Relaxed structures: Fm-3m PrH2(111) on P-3m1 Co2AlSi2(0001)

1 cell of PrH2(111) on 1 of Co2AlSi2(0001), with [1-10] along [11-20]; the film is strained by −0.9% and −0.9% in the plane and +0.6% along its normal. The learned potential PET-MAD placed the film on the substrate, for up to three pairs of terminations. DFT then relaxed up to 6 Å on each side of the interface, with the rest of the substrate held and the rest of the film rigid, and the same atoms of each slab alone.

The interface (3 Al, 6 Co, 8 H, 4 Pr and 6 Si atoms), relaxed in r2SCAN+rVV10:
27
Lattice="3.8839 0 0 -1.9419 3.3635 0 0 0 38.4" pbc="T T F"
Si 0 2.247 6.644
Co 1.943 1.126 7.388
Al 0 0.006 8.056
Co 0 2.248 8.932
Si 1.942 1.126 9.722
Si -0.001 2.244 11.158
Co 1.942 1.121 11.994
Al 0 0 12.736
Co 0 2.242 13.477
Si 1.944 1.12 14.317
Si -0.002 2.243 15.737
Co 1.946 1.118 16.563
Al 1.942 3.362 17.332
Co -0.003 2.243 18.187
Si 1.943 1.119 18.794
H 1.94 1.12 20.569
Pr 1.941 3.362 20.878
H -0.002 2.241 21.744
H -1.938 3.357 23.282
Pr 0.004 2.236 24.152
H 1.946 1.114 24.959
H 0.006 2.234 26.489
Pr 1.949 1.112 27.363
H -1.937 3.356 28.266
H 1.939 1.109 29.804
Pr 1.945 3.353 30.603
H 0.001 2.233 31.573

The strained slab of Fm-3m PrH2(111) alone (8 H and 4 Pr atoms), relaxed in r2SCAN+rVV10:
12
Lattice="3.8839 0 0 -1.9419 3.3635 0 0 0 25.6" pbc="T T F"
H 1.937 1.113 7.12
Pr 1.937 3.355 8.085
H -0.006 2.234 8.793
H 1.938 3.355 10.379
Pr -0.005 2.234 11.212
H 1.938 1.113 12.053
H 0.007 2.229 13.574
Pr 1.95 1.106 14.449
H 1.948 3.351 15.351
H 1.94 1.104 16.889
Pr 1.946 3.347 17.688
H 0.002 2.228 18.658
